Relaxed structures: P-4m2 HgCdTe2(100) [zincblende (110)] on F-43m SiGe(110)

2 cells of HgCdTe2(100) on 3 of SiGe(110), with [001] along [1-1-2]; the film is strained by +3.9% and +3.3% in the plane and −3.0% along its normal. The learned potential PET-MAD placed the film on the substrate, for up to three pairs of terminations. DFT then relaxed up to 6 Å on each side of the interface, with the rest of the substrate held and the rest of the film rigid, and the same atoms of each slab alone.

The strained slab of P-4m2 HgCdTe2(100) [zincblende (110)] alone (10 Cd, 10 Hg and 20 Te atoms), relaxed in r2SCAN+rVV10:
40
Lattice="3.9106 5.5305 0 -7.8213 5.5305 0 0 0 33.6" pbc="T T F"
Te 2.277 6.43 6.604
Te -1.633 9.196 6.604
Hg -0.383 6.815 7.362
Hg -4.294 9.579 7.36
Cd -0.685 2.249 8.9
Cd -4.595 5.014 8.901
Te -1.716 4.937 8.979
Te -5.627 7.702 8.979
Hg -0.656 6.431 11.198
Te 2.228 6.366 11.197
Te -1.682 9.131 11.197
Hg -4.566 9.197 11.198
Cd -0.678 2.287 13.432
Te -1.704 4.984 13.433
Cd -4.588 5.052 13.432
Te -5.614 7.749 13.433
Hg -0.656 6.431 15.669
Te 2.228 6.366 15.667
Te -1.682 9.131 15.667
Hg -4.566 9.197 15.669
Cd -0.678 2.287 17.902
Te -1.704 4.984 17.903
Cd -4.588 5.052 17.902
Te -5.614 7.749 17.903
Hg -0.656 6.431 20.139
Te 2.228 6.366 20.137
Te -1.682 9.131 20.137
Hg -4.566 9.197 20.139
Cd -0.678 2.287 22.372
Te -1.704 4.984 22.373
Cd -4.588 5.052 22.372
Te -5.614 7.749 22.373
Te 2.184 6.334 24.583
Te -1.727 9.099 24.583
Hg -0.714 6.384 24.705
Hg -4.625 9.149 24.705
Cd -0.422 2.649 26.237
Cd -4.332 5.414 26.237
Te -1.649 5.062 27.005
Te -5.56 7.827 27.005

The interface (10 Cd, 36 Ge, 6 H, 10 Hg, 36 Si and 20 Te atoms), relaxed in r2SCAN+rVV10:
118
Lattice="3.9106 5.5305 0 -7.8213 5.5305 0 0 0 60.48" pbc="T T F"
H 0.014 0.519 7.731
H -1.949 3.64 7.701
H 1.962 3.64 7.701
H -3.897 6.05 7.731
H 0.014 6.05 7.731
H -1.949 9.171 7.701
Si 0.007 1.399 8.938
Si -3.903 6.929 8.938
Si 0.007 6.929 8.938
Ge -1.948 2.748 8.953
Ge -5.858 8.278 8.953
Ge -1.948 8.278 8.953
Si -5.86 4.153 10.872
Si -1.95 4.153 10.872
Si 1.961 4.153 10.872
Ge -7.814 5.533 10.873
Ge -3.903 5.533 10.873
Ge 0.007 5.533 10.873
Si 0.003 1.384 12.826
Ge -1.952 2.767 12.828
Si -3.908 6.914 12.826
Si 0.003 6.914 12.826
Ge -5.862 8.297 12.828
Ge -1.952 8.297 12.828
Ge 0 0 14.782
Si -5.866 4.148 14.782
Si -1.955 4.148 14.782
Si 1.955 4.148 14.782
Ge -3.911 5.53 14.782
Ge 0 5.531 14.782
Si 0 1.383 16.737
Ge -1.955 2.765 16.737
Ge 1.955 2.765 16.737
Si -3.911 6.913 16.737
Si 0 6.913 16.737
Ge -1.955 8.296 16.737
Ge 0 0 18.692
Si -5.866 4.148 18.692
Si -1.955 4.148 18.692
Si 1.955 4.148 18.692
Ge -3.911 5.53 18.692
Ge 0 5.531 18.692
Si 0 1.383 20.648
Ge -1.955 2.765 20.648
Ge 1.955 2.765 20.648
Si -3.911 6.913 20.648
Si 0 6.913 20.648
Ge -1.955 8.296 20.648
Ge 0 0 22.603
Si -5.866 4.148 22.603
Si -1.955 4.148 22.603
Si 1.955 4.148 22.603
Ge -3.911 5.53 22.603
Ge 0 5.531 22.603
Si 0 1.383 24.558
Ge -1.955 2.765 24.558
Ge 1.955 2.765 24.558
Si -3.911 6.913 24.558
Si 0 6.913 24.558
Ge -1.955 8.296 24.558
Si 1.932 4.155 26.493
Ge -3.906 5.514 26.496
Ge 0.003 5.543 26.52
Ge 3.889 5.531 26.52
Si -1.957 9.676 26.514
Si -1.943 4.138 26.557
Ge 1.886 2.737 28.411
Si -3.921 6.987 28.378
Si -0.035 1.321 28.522
Si 0.045 6.853 28.523
Ge -1.899 8.28 28.451
Ge -1.974 2.798 28.584
Ge -4.097 5.606 30.293
Si 1.974 4.057 30.392
Ge -3.887 10.89 30.417
Si -1.952 4.408 30.491
Si -1.928 9.515 30.498
Ge 0.071 5.654 30.645
Te -5.081 7.619 32.072
Cd -0.797 7.793 32.071
Cd -0.162 1.272 32.487
Te -1.974 3.389 32.855
Te 2.393 5.134 34.638
Hg -0.461 5.067 34.787
Te -1.6 7.67 34.81
Hg -4.377 8.088 35.022
Cd -0.537 0.882 36.958
Cd -4.448 3.647 36.958
Te -1.563 3.579 36.959
Te -5.474 6.344 36.959
Hg -0.516 5.026 39.195
Te 2.368 4.961 39.193
Te -1.542 7.726 39.193
Hg -4.426 7.791 39.195
Cd -0.537 0.882 41.428
Cd -4.448 3.647 41.428
Te -1.563 3.579 41.429
Te -5.474 6.344 41.429
Hg -0.516 5.026 43.665
Te 2.368 4.961 43.663
Te -1.542 7.726 43.663
Hg -4.426 7.791 43.665
Cd -0.537 0.882 45.898
Cd -4.448 3.647 45.898
Te -1.563 3.579 45.9
Te -5.474 6.344 45.9
Hg -0.516 5.026 48.136
Te 2.368 4.961 48.134
Te -1.542 7.726 48.134
Hg -4.426 7.791 48.136
Cd -0.544 0.846 50.42
Te -1.576 3.532 50.365
Cd -4.455 3.611 50.42
Te -5.487 6.297 50.365
Hg -0.25 5.394 51.999
Hg -4.161 8.159 51.999
Te 2.427 5.037 52.731
Te -1.483 7.802 52.731

The strained slab of P-4m2 HgCdTe2(100) [zincblende (110)] alone (10 Cd, 10 Hg and 20 Te atoms), relaxed in r2SCAN+rVV10:
40
Lattice="3.9106 5.5305 0 -7.8213 5.5305 0 0 0 33.6" pbc="T T F"
Te -1.505 3.631 6.601
Te -5.417 6.395 6.599
Cd -0.275 1.22 7.365
Cd -4.186 3.986 7.364
Hg -0.56 4.955 8.897
Hg -4.471 7.719 8.897
Te 2.335 4.905 9.017
Te -1.577 7.673 9.016
Cd -0.539 0.862 11.227
Cd -4.449 3.627 11.227
Te -1.565 3.559 11.229
Te -5.475 6.324 11.229
Te 2.367 4.941 13.463
Hg -0.517 5.006 13.464
Te -1.544 7.706 13.463
Hg -4.428 7.772 13.464
Cd -0.539 0.862 15.698
Cd -4.449 3.627 15.698
Te -1.565 3.559 15.699
Te -5.475 6.324 15.699
Te 2.367 4.941 17.933
Hg -0.517 5.006 17.935
Te -1.544 7.706 17.933
Hg -4.428 7.772 17.935
Cd -0.539 0.862 20.168
Cd -4.449 3.627 20.168
Te -1.565 3.559 20.169
Te -5.475 6.324 20.169
Te 2.367 4.941 22.403
Hg -0.517 5.006 22.405
Te -1.544 7.706 22.403
Hg -4.428 7.772 22.405
Te -1.577 3.512 24.634
Te -5.488 6.278 24.634
Cd -0.546 0.826 24.689
Cd -4.457 3.591 24.689
Hg -0.251 5.374 26.268
Hg -4.162 8.14 26.268
Te 2.426 5.017 27.001
Te -1.485 7.782 27.001
